Relaxed structures: I4/mmm Mn2Au(001) on Fm-3m NaCl(110)

6 cells of Mn2Au(001) on 3 of NaCl(110), with [010] along [1-1-2]; the film is strained by +2.8% and −3.1% in the plane and +0.1% along its normal. The learned potential PET-MAD placed the film on the substrate, for up to three pairs of terminations. DFT then relaxed up to 6 Å on each side of the interface, with the rest of the substrate held and the rest of the film rigid, and the same atoms of each slab alone.

The interface (18 Au, 30 Cl, 36 Mn and 30 Na atoms), relaxed in r2SCAN+rVV10:
114
Lattice="3.9255 5.5514 0 -7.8509 5.5514 0 0 0 44.8" pbc="T T F"
Cl -5.883 5.551 6.726
Cl -1.958 5.551 6.726
Cl 1.968 5.551 6.726
Na -1.967 2.779 6.925
Na 1.958 2.779 6.925
Na -1.967 8.33 6.925
Na -7.845 5.554 8.644
Na -3.919 5.554 8.644
Na 0.006 5.554 8.644
Cl -3.927 2.776 8.739
Cl -0.001 2.776 8.739
Cl -3.927 8.328 8.739
Na -1.966 2.776 10.713
Na 1.959 2.776 10.713
Cl -5.887 5.551 10.665
Cl -1.962 5.551 10.665
Cl 1.964 5.551 10.665
Na -1.966 8.328 10.713
Na 0 0 12.647
Cl -3.925 2.776 12.647
Cl 0 2.776 12.647
Na -3.926 5.551 12.647
Na 0 5.551 12.647
Cl -3.926 8.327 12.647
Na -1.963 2.776 14.609
Na 1.963 2.776 14.609
Cl -5.888 5.551 14.609
Cl -1.963 5.551 14.609
Cl 1.963 5.551 14.609
Na -1.963 8.327 14.609
Na 0 0 16.572
Cl -3.925 2.776 16.572
Cl 0 2.776 16.572
Na -3.926 5.551 16.572
Na 0 5.551 16.572
Cl -3.926 8.327 16.572
Na -1.963 2.776 18.535
Na 1.963 2.776 18.535
Cl -5.888 5.551 18.535
Cl -1.963 5.551 18.535
Cl 1.963 5.551 18.535
Na -1.963 8.327 18.535
Cl -3.917 2.786 20.499
Cl -0.003 2.777 20.491
Na -3.927 5.554 20.501
Na -0.007 5.564 20.471
Cl -3.939 8.321 20.499
Na -3.923 11.095 20.473
Cl 1.956 5.553 22.425
Na 1.899 2.742 22.491
Na -1.913 2.817 22.488
Cl -5.913 5.532 22.456
Cl -1.946 5.58 22.456
Na -1.967 8.332 22.471
Cl -3.875 2.869 24.341
Na 0.057 5.7 24.335
Cl -3.987 8.25 24.338
Na -3.999 10.966 24.335
Na -3.931 5.561 24.416
Cl -0.014 2.772 24.49
Mn -3.631 3.235 26.848
Mn -4.23 7.903 26.848
Mn -0.95 1.463 26.896
Mn 0.946 4.131 26.903
Mn -6.193 5.132 27.004
Mn -1.665 6.009 27.004
Mn 3.265 4.672 28.199
Mn -3.93 5.571 28.221
Mn 0.654 6.47 28.199
Mn -1.343 3.732 28.263
Mn -6.516 7.41 28.265
Mn -1.968 8.346 28.252
Au -0.983 1.406 29.687
Au -3.611 3.249 29.685
Au 0.974 4.185 29.689
Au -6.223 5.107 29.717
Au -1.635 6.034 29.717
Au -4.249 7.893 29.685
Mn 1.305 1.875 31.113
Mn -1.314 3.715 31.113
Mn 3.264 4.644 31.104
Mn -3.93 5.571 31.103
Mn 0.653 6.498 31.104
Mn -1.967 8.346 31.119
Mn -0.986 1.407 32.477
Mn -3.603 3.258 32.477
Mn 0.977 4.183 32.477
Mn -6.22 5.108 32.477
Mn -1.64 6.034 32.477
Mn -4.257 7.884 32.477
Au 1.304 1.87 33.905
Au -1.313 3.72 33.905
Au 3.267 4.646 33.905
Au -3.93 5.571 33.905
Au 0.649 6.496 33.905
Au -1.967 8.347 33.905
Mn -0.986 1.407 35.333
Mn -3.603 3.258 35.333
Mn 0.977 4.183 35.333
Mn -6.22 5.108 35.333
Mn -1.64 6.034 35.333
Mn -4.257 7.884 35.333
Mn 1.304 1.87 36.709
Mn -1.313 3.72 36.709
Mn 3.267 4.646 36.709
Mn -3.93 5.571 36.709
Mn 0.649 6.496 36.709
Mn -1.967 8.347 36.709
Au -0.986 1.407 38.137
Au -3.603 3.258 38.137
Au 0.977 4.183 38.137
Au -6.22 5.108 38.137
Au -1.64 6.034 38.137
Au -4.257 7.884 38.137

The strained slab of I4/mmm Mn2Au(001) alone (18 Au and 36 Mn atoms), relaxed in r2SCAN+rVV10:
54
Lattice="3.9255 5.5514 0 -7.8509 5.5514 0 0 0 25.6" pbc="T T F"
Mn -0.997 1.411 7.171
Mn -3.614 3.261 7.171
Mn 0.966 4.186 7.171
Mn -6.231 5.112 7.171
Mn -1.651 6.037 7.171
Mn -4.268 7.887 7.171
Mn 1.293 1.873 8.527
Mn -1.324 3.724 8.527
Mn 3.256 4.649 8.527
Mn -3.941 5.574 8.527
Mn 0.639 6.5 8.527
Mn -1.978 8.35 8.527
Au -0.997 1.411 9.98
Au -3.614 3.261 9.98
Au 0.966 4.186 9.98
Au -6.231 5.111 9.98
Au -1.651 6.037 9.98
Au -4.268 7.887 9.98
Mn 1.293 1.873 11.401
Mn -1.324 3.724 11.401
Mn 3.256 4.649 11.401
Mn -3.941 5.574 11.401
Mn 0.639 6.499 11.401
Mn -1.978 8.35 11.401
Mn -0.997 1.411 12.774
Mn -3.614 3.261 12.774
Mn 0.966 4.186 12.774
Mn -6.231 5.112 12.774
Mn -1.651 6.037 12.774
Mn -4.268 7.887 12.774
Au 1.293 1.873 14.202
Au -1.324 3.724 14.202
Au 3.256 4.649 14.202
Au -3.941 5.574 14.202
Au 0.639 6.499 14.202
Au -1.978 8.35 14.202
Mn -0.997 1.411 15.63
Mn -3.614 3.261 15.63
Mn 0.966 4.186 15.63
Mn -6.231 5.112 15.63
Mn -1.651 6.037 15.63
Mn -4.268 7.887 15.63
Mn 1.293 1.873 17.006
Mn -1.324 3.724 17.006
Mn 3.256 4.649 17.006
Mn -3.941 5.574 17.006
Mn 0.639 6.499 17.006
Mn -1.978 8.35 17.006
Au -0.997 1.411 18.434
Au -3.614 3.261 18.434
Au 0.966 4.186 18.434
Au -6.231 5.112 18.434
Au -1.651 6.037 18.434
Au -4.268 7.887 18.434

The interface (18 Au, 30 Cl, 36 Mn and 30 Na atoms), relaxed in r2SCAN+rVV10:
114
Lattice="3.9255 5.5514 0 -7.8509 5.5514 0 0 0 44.8" pbc="T T F"
Cl -5.883 5.551 6.667
Cl -1.958 5.551 6.667
Cl 1.968 5.551 6.667
Na -1.967 2.779 6.867
Na 1.958 2.779 6.867
Na -1.967 8.33 6.867
Na -7.845 5.554 8.585
Na -3.919 5.554 8.585
Na 0.006 5.554 8.585
Cl -3.927 2.776 8.68
Cl -0.001 2.776 8.68
Cl -3.927 8.328 8.68
Cl -5.887 5.551 10.606
Cl -1.962 5.551 10.606
Cl 1.964 5.551 10.606
Na -1.966 2.776 10.654
Na 1.959 2.776 10.654
Na -1.966 8.328 10.654
Na 0 0 12.588
Cl -3.925 2.776 12.588
Cl 0 2.776 12.588
Na -3.926 5.551 12.588
Na 0 5.551 12.588
Cl -3.926 8.327 12.588
Na -1.963 2.776 14.551
Na 1.963 2.776 14.551
Cl -5.888 5.551 14.551
Cl -1.963 5.551 14.551
Cl 1.963 5.551 14.551
Na -1.963 8.327 14.551
Na 0 0 16.514
Cl -3.925 2.776 16.514
Cl 0 2.776 16.514
Na -3.926 5.551 16.514
Na 0 5.551 16.514
Cl -3.926 8.327 16.514
Na -1.963 2.776 18.476
Na 1.963 2.776 18.476
Cl -5.888 5.551 18.476
Cl -1.963 5.551 18.476
Cl 1.963 5.551 18.476
Na -1.963 8.327 18.476
Cl -0.01 2.772 20.441
Na 0.002 5.545 20.431
Na 3.923 5.548 20.45
Na -3.936 5.553 20.436
Cl -3.922 8.325 20.442
Cl 0 8.325 20.439
Na -1.996 2.76 22.43
Na 1.948 2.767 22.401
Cl 1.96 5.539 22.421
Cl -5.9 5.553 22.429
Cl -1.97 5.552 22.395
Na -1.928 8.342 22.428
Cl -0.026 2.752 24.305
Na -0.023 5.517 24.287
Na -3.917 5.599 24.313
Cl -3.919 8.339 24.276
Cl -3.918 2.787 24.397
Na 3.906 5.536 24.41
Au -0.443 2.181 26.894
Au -3.026 4.114 26.902
Au 1.558 5.038 26.929
Au -5.685 5.878 26.931
Au -1.123 6.771 26.91
Au -3.701 8.708 26.897
Mn 1.854 2.675 28.257
Mn -0.743 4.521 28.253
Mn 3.821 5.45 28.268
Mn -3.395 6.377 28.256
Mn 1.185 7.305 28.252
Mn -1.405 9.145 28.254
Mn -0.437 2.211 29.656
Mn -3.053 4.059 29.67
Mn 1.525 4.983 29.681
Mn -5.668 5.915 29.683
Mn -1.089 6.843 29.675
Mn -3.705 8.688 29.656
Au 1.854 2.675 31.077
Au -0.766 4.522 31.074
Au 3.817 5.45 31.077
Au -3.377 6.378 31.075
Au 1.203 7.303 31.076
Au -1.418 9.15 31.077
Mn -0.436 2.212 32.499
Mn -3.053 4.062 32.499
Mn 1.527 4.988 32.499
Mn -5.67 5.913 32.499
Mn -1.09 6.838 32.499
Mn -3.707 8.689 32.499
Mn 1.854 2.675 33.875
Mn -0.763 4.525 33.875
Mn 3.817 5.45 33.875
Mn -3.38 6.375 33.875
Mn 1.2 7.301 33.875
Mn -1.417 9.151 33.875
Au -0.436 2.212 35.303
Au -3.053 4.062 35.303
Au 1.527 4.988 35.303
Au -5.67 5.913 35.303
Au -1.09 6.838 35.303
Au -3.707 8.689 35.303
Mn 1.854 2.675 36.731
Mn -0.763 4.525 36.731
Mn 3.817 5.45 36.731
Mn -3.38 6.375 36.731
Mn 1.2 7.301 36.731
Mn -1.417 9.151 36.731
Mn -0.436 2.212 38.107
Mn -3.052 4.062 38.107
Mn 1.527 4.988 38.107
Mn -5.67 5.913 38.107
Mn -1.09 6.838 38.107
Mn -3.707 8.689 38.107

The strained slab of I4/mmm Mn2Au(001) alone (18 Au and 36 Mn atoms), relaxed in r2SCAN+rVV10:
54
Lattice="3.9255 5.5514 0 -7.8509 5.5514 0 0 0 25.6" pbc="T T F"
Au -0.437 2.212 7.23
Au -3.054 4.062 7.23
Au 1.526 4.987 7.23
Au -5.671 5.913 7.23
Au -1.091 6.838 7.23
Au -3.708 8.688 7.23
Mn 1.853 2.674 8.562
Mn -0.764 4.525 8.562
Mn 3.816 5.45 8.562
Mn -3.381 6.375 8.562
Mn 1.199 7.301 8.562
Mn -1.418 9.151 8.562
Mn -0.437 2.212 9.991
Mn -3.054 4.062 9.991
Mn 1.526 4.987 9.991
Mn -5.671 5.913 9.991
Mn -1.091 6.838 9.991
Mn -3.708 8.688 9.991
Au 1.853 2.674 11.392
Au -0.764 4.525 11.392
Au 3.816 5.45 11.392
Au -3.381 6.375 11.392
Au 1.199 7.301 11.392
Au -1.418 9.151 11.392
Mn -0.437 2.212 12.826
Mn -3.054 4.062 12.826
Mn 1.526 4.987 12.826
Mn -5.671 5.913 12.826
Mn -1.091 6.838 12.826
Mn -3.708 8.688 12.826
Mn 1.853 2.674 14.202
Mn -0.764 4.525 14.202
Mn 3.816 5.45 14.202
Mn -3.381 6.375 14.202
Mn 1.199 7.301 14.202
Mn -1.418 9.151 14.202
Au -0.437 2.212 15.63
Au -3.054 4.062 15.63
Au 1.526 4.987 15.63
Au -5.671 5.913 15.63
Au -1.091 6.838 15.63
Au -3.708 8.688 15.63
Mn 1.853 2.674 17.058
Mn -0.764 4.525 17.058
Mn 3.816 5.45 17.058
Mn -3.381 6.375 17.058
Mn 1.199 7.301 17.058
Mn -1.418 9.151 17.058
Mn -0.437 2.212 18.434
Mn -3.054 4.062 18.434
Mn 1.526 4.987 18.434
Mn -5.671 5.913 18.434
Mn -1.091 6.838 18.434
Mn -3.708 8.688 18.434
